Relaxed surfaces of TaCuS3 (Pnma)

Miller indices refer to the conventional cell with roughly a = 9.5 Å, b = 3.5 Å, c = 11.8 Å. A slab's termination, or an adsorbate's site, needn't be the most stable one. Unless it was free, the lattice is the bulk crystal's, which may come from another functional.

A (001) slab (4 Cu, 12 S and 4 Ta atoms), relaxed in r2SCAN:
20
Lattice="3.5094 0 0 0 9.5544 0 0 0 24.4341" pbc="T T F"
S 0.877 2.378 7.44
S 0.877 5.615 7.386
Ta 2.632 3.994 8.009
S 2.632 8.803 8.343
Cu 0.877 7.41 8.78
Cu 0.877 2.613 9.717
S 2.632 3.989 10.253
Ta 2.632 8.574 10.612
S 0.877 6.95 11.003
S 0.877 0.788 11.055
S 2.632 2.604 13.431
S 2.632 8.766 13.379
Ta 0.877 0.981 13.822
S 0.877 5.565 14.181
Cu 2.632 6.941 14.717
Cu 2.632 2.144 15.654
S 0.877 0.751 16.091
Ta 0.877 5.56 16.425
S 2.632 3.939 17.048
S 2.632 7.177 16.994

A (103) slab (12 Cu, 36 S and 12 Ta atoms), relaxed in r2SCAN:
60
Lattice="3.5094 0 0 0 31.025 0 0 0 30.1639" pbc="T T F"
S 2.632 0.713 7.644
Cu 0.877 30.43 7.729
S 0.877 3.963 7.928
Ta 2.632 5.237 9.078
S 0.877 6.97 9.128
S 0.877 28.941 9.401
Ta 2.632 30.593 9.734
Cu 0.877 3.295 10.122
S 0.877 1.105 10.699
S 2.632 4.365 11.144
Cu 0.877 8.115 11.091
S 2.632 9.57 11.207
S 0.877 12.825 11.54
S 0.877 26.487 11.874
S 2.632 29.806 12.275
Ta 2.632 14.106 12.682
S 0.877 15.839 12.725
Cu 2.632 27.582 12.82
S 0.877 6.857 12.98
Ta 2.632 8.51 13.228
Ta 0.877 0.277 13.335
S 2.632 1.934 13.575
Cu 0.877 12.179 13.736
S 2.632 24.061 13.684
Ta 0.877 25.775 14.087
S 0.877 9.987 14.295
Cu 0.877 16.971 14.696
S 2.632 13.248 14.754
S 2.632 18.425 14.809
S 0.877 21.489 15.11
S 2.632 27.19 15.054
S 0.877 4.406 15.409
S 0.877 30.254 15.355
Cu 2.632 0.684 15.468
S 2.632 7.667 15.869
Ta 2.632 22.904 16.077
Cu 2.632 5.475 16.428
S 0.877 24.618 16.48
S 0.877 15.72 16.589
Ta 2.632 17.377 16.829
Ta 0.877 9.144 16.936
S 2.632 10.797 17.184
Cu 0.877 21.097 17.344
S 2.632 1.815 17.438
Ta 0.877 3.548 17.482
S 0.877 18.873 17.889
S 2.632 22.192 18.29
S 2.632 4.829 18.624
S 0.877 8.084 18.957
S 0.877 13.289 19.02
Cu 2.632 9.539 19.072
S 2.632 16.549 19.465
Cu 2.632 14.359 20.042
Ta 0.877 18.086 20.43
S 2.632 19.738 20.763
S 2.632 10.684 21.036
Ta 0.877 12.417 21.086
S 2.632 13.691 22.235
Cu 2.632 18.249 22.435
S 0.877 16.941 22.52

A (102) slab (12 Cu, 36 S and 12 Ta atoms), relaxed in r2SCAN:
60
Lattice="3.5094 0 0 0 22.4972 0 0 0 33.0652" pbc="T T F"
Cu 0.877 0.045 7.682
S 2.632 1.35 7.813
S 0.877 4.512 8.643
S 0.877 20.801 9.088
Ta 2.632 22.377 9.688
Ta 2.632 5.576 9.996
S 0.877 7.265 10.35
Cu 0.877 3.486 10.691
S 0.877 1.232 10.891
S 0.877 17.951 11.131
S 2.632 4.362 11.882
S 2.632 21.184 12.063
Cu 2.632 18.901 12.234
Cu 0.877 8.032 12.492
S 2.632 15.248 12.625
S 2.632 9.447 12.827
Ta 0.877 16.923 13.19
Ta 0.877 22.494 13.363
S 0.877 12.457 13.583
S 2.632 1.586 13.877
S 0.877 6.493 14.162
S 2.632 18.15 14.374
Ta 2.632 8.092 14.665
Ta 2.632 13.643 14.766
S 0.877 21.118 15.17
S 0.877 15.348 15.431
Cu 2.632 0.037 15.532
Cu 0.877 11.678 15.72
S 0.877 9.397 15.936
S 0.877 3.61 16.238
S 2.632 12.62 16.827
S 2.632 6.833 17.129
Cu 2.632 4.553 17.345
Cu 0.877 16.194 17.533
S 2.632 0.883 17.634
S 2.632 17.61 17.895
Ta 0.877 2.587 18.299
Ta 0.877 8.139 18.4
S 0.877 20.578 18.691
S 2.632 9.738 18.904
S 0.877 14.645 19.188
S 2.632 3.774 19.483
Ta 2.632 16.234 19.702
Ta 2.632 21.804 19.875
S 0.877 6.783 20.238
S 0.877 0.983 20.44
Cu 2.632 8.199 20.574
Cu 0.877 19.827 20.831
S 0.877 17.544 21.002
S 0.877 11.869 21.183
S 2.632 20.777 21.934
S 2.632 14.998 22.174
Cu 2.632 12.745 22.374
S 2.632 8.965 22.715
Ta 0.877 10.655 23.069
Ta 0.877 16.35 23.377
S 2.632 17.927 23.977
S 2.632 11.719 24.423
S 0.877 14.88 25.252
Cu 2.632 16.185 25.383

A (101) slab (8 Cu, 24 S and 8 Ta atoms), relaxed in r2SCAN:
40
Lattice="3.5094 0 0 0 15.2402 0 0 0 30.0129" pbc="T T F"
Cu 0.877 1.325 7.688
S 2.632 2.527 8.214
S 0.877 14.48 8.491
S 0.877 11.129 9.487
Ta 2.632 0.558 9.552
S 0.877 5.132 9.9
S 2.632 8.083 9.972
Cu 2.632 11.659 10.849
S 0.877 1.445 11.12
Ta 0.877 9.474 11.073
Ta 2.632 5.847 11.422
S 2.632 13.883 11.407
Cu 0.877 3.67 11.643
S 0.877 7.201 12.638
S 2.632 10.221 12.603
S 2.632 4.166 13
Ta 0.877 14.701 13.057
S 2.632 0.792 14.068
S 0.877 12.799 14.3
Cu 0.877 7.217 14.905
Cu 2.632 14.013 15.108
S 2.632 8.431 15.713
S 0.877 5.198 15.944
S 0.877 1.823 17.012
Ta 2.632 6.529 16.956
S 0.877 11.01 17.41
S 2.632 14.029 17.375
Cu 2.632 2.319 18.37
Ta 0.877 0.142 18.591
S 0.877 7.348 18.606
S 2.632 4.545 18.893
Ta 2.632 11.756 18.94
Cu 0.877 9.571 19.164
S 0.877 13.147 20.041
S 2.632 0.858 20.113
Ta 0.877 5.432 20.461
S 2.632 10.101 20.526
S 2.632 6.75 21.522
S 0.877 3.463 21.799
Cu 2.632 4.665 22.325
